Relaxed structures: amorphous Co53Ni24Y18Si5

A learned potential made each cell by melting and quenching, and DFT then relaxed it at 0 K.

A cell of the glass, with its volume free (Co52Ni24Si5Y18), relaxed in r2SCAN:
99
Lattice="11.1879 0 0 0 11.1879 0 0 0 11.1879" pbc="T T T"
Co 10.119 2.509 0.085
Y 0.58 9.354 0.199
Ni 8.412 3.951 0.28
Co 9.621 7.764 0.494
Ni 1.126 3.374 0.808
Co 4.247 11.1 1.002
Co 9.165 0.67 1.083
Co 7.14 5.712 1.087
Y 6.682 2.096 1.185
Si 2.724 4.973 1.192
Co 0.478 1.2 1.314
Ni 1.384 6.837 1.396
Y 3.722 8.256 1.476
Y 10.426 5.21 1.667
Co 8.792 9.672 1.693
Ni 4.947 4.741 1.797
Co 2.09 10.803 2.051
Co 8.166 7.427 2.366
Y 3.407 2.392 2.551
Co 10.488 8.095 2.645
Ni 5.869 6.847 2.706
Co 10.679 10.715 2.7
Co 10.105 2.487 2.84
Y 6.457 10.083 2.854
Co 1.447 8.625 3.077
Co 8.515 0.762 3.314
Ni 1.04 3.809 3.31
Y 7.47 4.406 3.472
Co 1.03 1.298 3.611
Y 3.3 5.849 3.866
Co 0.607 6.474 3.975
Co 8.987 9.372 4.101
Ni 6.426 1.74 4.236
Y 3.603 10.634 4.238
Co 9.425 6.811 4.314
Co 7.263 7.491 4.534
Ni 4.934 8.163 4.535
Co 0.991 10.343 4.471
Co 10.082 4.561 4.557
Co 4.797 3.428 4.672
Co 10.235 0.461 4.893
Co 2.574 2.771 5.145
Co 11.084 2.569 5.156
Co 5.777 5.752 5.209
Si 11.053 8.385 5.247
Ni 2.369 8.422 5.357
Ni 8.603 2.673 5.458
Co 6.816 9.573 5.544
Si 7.867 0.443 5.573
Co 1.058 4.523 5.562
Co 1.502 0.949 6.106
Si 6.478 3.635 6.204
Co 8.086 5.512 6.216
Co 10.697 6.262 6.242
Co 1.881 6.393 6.334
Co 3.613 4.52 6.428
Ni 4.073 7.028 6.425
Ni 9.221 9.985 6.379
Y 4.862 1.076 6.53
Co 6.415 7.57 6.685
Co 8.859 7.747 6.744
Ni 4.71 9.282 6.723
Co 0.286 10.228 6.657
Ni 10.124 4.062 6.953
Ni 2.697 10.329 6.986
Co 1.197 2.93 7.277
Ni 7.196 1.733 7.415
Ni 5.622 5.45 7.591
Y 9.976 1.448 7.753
Co 0.823 5.144 8.09
Co 2.762 1.43 8.228
Ni 5.106 3.148 8.199
Y 1.075 8.096 8.189
Co 9.745 6.042 8.319
Y 7.223 10.086 8.274
Co 3.188 6.063 8.371
Co 2.891 3.838 8.547
Co 7.442 6.807 8.542
Co 4.966 7.617 8.625
Co 10.202 9.991 8.637
Co 1.077 11.173 8.667
Y 7.775 3.866 8.821
Ni 5.856 1.217 9.421
Co 9.357 8.077 9.393
Y 3.894 10.126 9.531
Ni 0.986 2.434 9.69
Co 10.603 4.26 9.823
Ni 8.175 1.228 10.076
Co 10.662 0.491 10.285
Co 1.769 4.956 10.295
Co 0.029 6.56 10.335
Y 5.009 5.402 10.377
Ni 2.611 7.218 10.381
Si 8.731 5.98 10.471
Co 8.936 10.079 10.637
Y 3.663 2.45 10.653
Ni 2.016 0.489 10.891
Y 6.789 8.174 11.045
Ni 6.528 10.871 11.182

A cell of the glass, with its volume free (Co54Ni24Si5Y18), relaxed in r2SCAN:
101
Lattice="11.2395 0 0 0 11.2395 0 0 0 11.2395" pbc="T T T"
Y 6.404 6.463 0.304
Ni 1.259 3.651 0.39
Ni 6.769 0.078 0.481
Co 1.06 7.482 0.579
Co 4.203 10.611 0.65
Y 7.177 2.75 0.708
Co 9.592 7.698 0.697
Y 1.861 0.987 0.888
Co 8.951 5.047 1.342
Co 2.512 9.141 1.287
Y 4.155 3.876 1.414
Co 0.276 9.552 1.355
Y 9.63 0.506 1.494
Si 3.399 6.788 1.477
Co 7.846 9.165 1.457
Co 4.812 8.513 1.76
Co 1.508 5.432 1.882
Co 4.889 1.202 2.125
Co 10.801 3.772 2.059
Ni 10.707 6.444 2.352
Si 5.843 10.338 2.469
Ni 8.268 7.036 2.645
Ni 1.83 3.168 2.731
Co 7.088 4.729 2.775
Co 5.29 6.454 2.888
Co 10.015 8.868 2.888
Ni 7.323 0.626 3.048
Ni 3.456 10.268 3.141
Ni 8.815 2.666 3.158
Co 3.2 5.358 3.45
Co 0.45 10.724 3.384
Co 2.285 1.063 3.616
Co 0.013 1.88 3.619
Co 6.312 2.622 3.668
Co 9.274 4.963 3.727
Y 1.713 7.992 3.799
Ni 3.81 2.843 4.071
Co 5.15 8.573 4.067
Co 9.42 0.505 4.212
Ni 5.296 4.58 4.303
Co 10.004 7.109 4.491
Y 0.66 4.776 4.595
Y 7.861 9.45 4.565
Y 4.9 0.406 4.986
Y 7.166 6.395 5.086
Co 4.304 6.675 5.098
Co 7.895 3.675 5.175
Ni 10.85 9.266 5.265
Co 1.86 10.605 5.253
Co 9.964 2.65 5.494
Co 3.608 9.151 5.705
Ni 3.294 4.677 5.809
Co 10.946 0.331 5.881
Y 1.965 2.102 6.15
Co 9.698 5.276 6.215
Co 2.6 7.036 6.572
Ni 9.276 7.757 6.559
Y 7.893 0.932 6.702
Si 0.194 7.161 6.746
Y 5.61 3.483 6.793
Co 5.328 7.903 6.751
Co 1.443 9.114 7.004
Co 1.455 5.147 7.19
Co 5.424 10.179 7.339
Si 10.949 3.63 7.449
Ni 7.439 9.094 7.387
Co 3.195 10.795 7.444
Co 8.559 3.649 7.546
Co 1.04 0.173 7.826
Co 10.328 1.472 7.882
Ni 3.146 3.466 8.019
Y 9.887 9.836 8.14
Ni 5.073 1.164 8.197
Y 7.684 6.485 8.22
Co 3.541 8.575 8.172
Co 10.515 5.731 8.46
Y 4.116 5.839 8.724
Ni 1.064 2.314 9.039
Co 1.396 7.001 9.031
Co 5.755 8.416 9.014
Ni 7.214 2.04 9.067
Co 2.922 0.995 9.303
Ni 6.81 10.724 9.271
Co 1.259 4.573 9.371
Ni 5.229 3.321 9.614
Ni 7.287 4.336 9.582
Co 4.41 10.399 9.582
Co 10.427 7.607 9.823
Y 1.56 9.633 9.938
Ni 11.112 0.506 10.032
Ni 8.732 0.587 10.094
Y 9.967 3.167 10.221
Co 8.017 8.498 10.226
Co 3.032 3.138 10.276
Co 8.904 5.85 10.47
Co 3.755 8.02 10.702
Co 4.765 1.368 10.796
Co 2.448 5.718 10.901
Ni 9.898 9.827 10.885
Co 11.124 5.617 11.136
Si 5.961 9.267 11.109

A cell of the glass, with its volume free (Co52Ni24Si5Y18), relaxed in r2SCAN:
99
Lattice="11.194 0 0 0 11.194 0 0 0 11.194" pbc="T T T"
Co 1.941 7.524 0.2
Co 9.659 3.216 0.322
Si 5.557 7.948 0.474
Ni 7.384 6.447 0.643
Co 2.795 9.897 0.728
Ni 7.362 3.951 0.886
Co 5.268 2.546 1.054
Co 9.412 5.315 1.139
Co 8.071 1.514 1.214
Co 2.292 5.313 1.242
Ni 0.108 6.576 1.223
Co 3.607 7.768 1.701
Co 0.925 8.803 1.836
Co 7.573 10.395 1.798
Co 1.103 0.014 1.952
Ni 10.66 1.864 1.97
Co 3.099 3.154 1.96
Co 9.949 10.839 1.964
Co 3.497 0.592 2.085
Co 0.34 4.193 2.071
Y 9.233 8.031 2.168
Co 4.924 9.661 2.176
Y 4.971 5.227 2.444
Co 5.942 0.694 2.523
Ni 6.395 7.757 2.487
Co 9.035 3.54 2.626
Co 6.779 2.85 2.961
Co 7.702 5.495 2.996
Co 1.5 2.076 3.109
Co 2.681 9.493 3.112
Co 8.764 1.298 3.447
Y 1.288 6.732 3.575
Ni 9.997 5.526 3.696
Si 0.166 9.695 3.777
Co 6.728 9.667 3.902
Co 10.85 3.185 4.137
Ni 2.238 4.198 4.052
Co 8.925 10.162 4.134
Ni 4.433 10.773 4.164
Co 2.045 0.128 4.345
Co 10.914 0.781 4.308
Y 4.263 2.205 4.44
Co 7.791 7.398 4.365
Y 4.695 7.923 4.626
Co 6.903 0.691 4.686
Ni 10.099 7.939 4.877
Ni 4.436 4.957 5.145
Y 8.207 3.415 5.404
Co 1.428 2.323 5.534
Ni 6.558 5.756 5.593
Ni 2.531 6.187 5.685
Ni 9.018 5.96 5.818
Ni 9 0.655 5.889
Co 0.162 4.73 5.89
Co 10.447 9.987 5.944
Si 5.472 10.675 6.091
Co 3.278 0.189 6.344
Y 1.881 8.837 6.257
Co 2.649 4.007 6.437
Co 0.899 0.367 6.613
Co 10.506 2.176 6.733
Y 7.683 8.809 6.694
Co 7.051 0.926 7.024
Y 5.3 3.381 7.279
Y 4.374 6.676 7.632
Ni 9.677 4.366 7.712
Si 7.599 5.444 7.653
Ni 4.758 9.422 7.746
Co 2.735 1.896 7.783
Ni 1.693 5.772 7.818
Y 10.415 7.076 7.755
Co 0.908 3.366 7.891
Co 4.967 0.757 8.085
Co 11.002 9.883 8.092
Co 9.269 0.322 8.34
Co 6.945 10.645 8.749
Co 0.31 0.952 8.771
Ni 3.047 4.062 8.849
Ni 1.663 7.856 9.02
Co 8.918 9.205 9.109
Y 2.627 10.493 9.085
Ni 7.722 7.047 9.202
Ni 10.249 2.763 9.314
Si 6.055 8.523 9.306
Y 7.522 2.297 9.599
Ni 4.446 2.278 9.743
Co 8.708 4.947 9.992
Co 2.989 6 10.079
Y 0.389 5.088 10.221
Y 5.771 5.287 10.227
Co 3.923 8.174 10.152
Ni 9.52 7.144 10.656
Y 11.026 9.493 10.749
Co 8.372 10.956 10.728
Co 10.203 1.018 10.925
Ni 7.598 8.753 11.046
Y 5.392 11.02 10.993
Y 1.726 1.957 11.097
Co 3.641 3.941 11.125

A cell of the glass, with its volume free (Co54Ni24Si5Y18), relaxed in r2SCAN:
101
Lattice="11.2613 0 0 0 11.2613 0 0 0 11.2613" pbc="T T T"
Co 9.456 10.019 0.036
Si 6.148 7.9 0.228
Y 6.516 11.205 0.42
Co 9.147 7.573 0.468
Y 7.754 3.443 0.76
Co 0.373 10.87 0.915
Co 0.006 2.029 1.075
Co 11.233 6.787 1.177
Co 4.017 7.223 1.24
Co 1.977 5.593 1.426
Co 1.823 8.552 1.406
Co 11.141 4.308 1.454
Y 3.264 0.078 1.643
Co 2.144 3.109 1.613
Ni 9.088 5.521 1.712
Ni 7.774 9.028 1.677
Ni 6.925 6.634 1.922
Co 10.485 9.037 1.892
Co 5.428 9.102 2.084
Y 4.63 4.515 2.362
Y 9.365 0.34 2.784
Co 5.473 1.519 3.009
Co 9.862 3.246 3.042
Co 9.185 7.5 2.987
Co 1.031 1.257 3.054
Co 1.019 10.098 3.121
Co 7.497 2.567 3.237
Co 0.55 7.697 3.339
Co 3.155 8.876 3.298
Co 10.744 5.574 3.411
Co 2.533 6.554 3.408
Co 3.334 2.256 3.545
Ni 1.17 3.746 3.764
Ni 5.066 10.599 3.751
Y 7.798 5.17 4.218
Y 5.191 7.27 4.296
Ni 10.382 9.441 4.395
Co 2.751 10.932 4.514
Ni 5.674 3.328 4.647
Ni 7.038 0.904 4.79
Co 10.985 2.09 4.835
Y 7.453 9.492 4.762
Co 8.793 2.424 5.081
Co 1.041 5.785 5.079
Co 0.516 11.205 5.154
Co 1.98 1.814 5.351
Co 10.212 4.294 5.514
Ni 9.281 0.078 5.608
Y 9.985 7.243 5.705
Y 3.44 4.601 5.793
Ni 4.471 9.447 5.835
Y 2.059 8.363 5.871
Y 4.73 0.985 6.077
Ni 6.004 5.511 6.319
Co 0.885 3.659 6.529
Ni 7.276 7.495 6.664
Si 10.788 9.855 6.759
Ni 8.615 5.363 7.037
Y 7.073 3.242 7.062
Co 7.474 0.532 7.224
Ni 4.735 7.34 7.217
Co 2.518 2.421 7.42
Co 0.891 6.011 7.355
Ni 8.633 9.609 7.456
Y 10.124 1.726 7.594
Y 1.907 11.156 7.917
Ni 4.526 3.068 8.082
Y 5.936 9.599 8.282
Co 2.781 6.74 8.387
Ni 10.825 4.507 8.465
Co 2.239 4.461 8.648
Ni 6.729 6.199 8.622
Co 0.949 8.308 8.574
Si 4.665 5.244 8.66
Ni 3.343 9.022 8.677
Si 5.882 1.328 8.91
Y 9.489 7.241 8.851
Co 1.004 2.5 9.121
Co 10.597 9.965 9.052
Ni 8.593 4.381 9.281
Si 8.451 10.968 9.319
Co 8.019 2.001 9.577
Ni 6.33 3.857 9.624
Co 4.711 7.305 9.787
Ni 4.073 0.116 9.894
Co 0.821 6.176 9.938
Co 11.174 0.584 10.018
Co 7.752 8.859 10.217
Co 10.277 3.012 10.357
Co 1.911 10.091 10.528
Co 2.405 7.744 10.584
Y 4.026 2.826 10.663
Co 3.182 5.52 10.685
Co 1.21 3.997 10.834
Co 10.15 5.292 10.838
Co 7.747 6.078 10.759
Co 0.075 8.548 10.85
Ni 1.881 1.291 10.95
Co 4.194 9.273 11.076
Co 9.352 1.049 11.23
Ni 5.53 5.516 11.245
